Relaxed crystal structures

Ta2Re4Fe6Os (R-3m), relaxed in r2SCAN:
{"group": "R-3m", "cell": {"a": 4.802, "c": 26.269}, "sites": [["Os", "3a", 0, 0, 0], ["Ta", "6c", 0, 0, 0.1668], ["Re", "6c", 0, 0, 0.3498], ["Re", "6c", 0, 0, 0.4532], ["Fe", "18h", 0.1644, 0.8356, 0.7433]]}

W2Re5Fe6 (R-3m), relaxed in r2SCAN:
{"group": "R-3m", "cell": {"a": 4.737, "c": 26.406}, "sites": [["Re", "3a", 0, 0, 0], ["W", "6c", 0, 0, 0.1653], ["Re", "6c", 0, 0, 0.3499], ["Re", "6c", 0, 0, 0.4536], ["Fe", "18h", 0.1646, 0.8354, 0.7444]]}
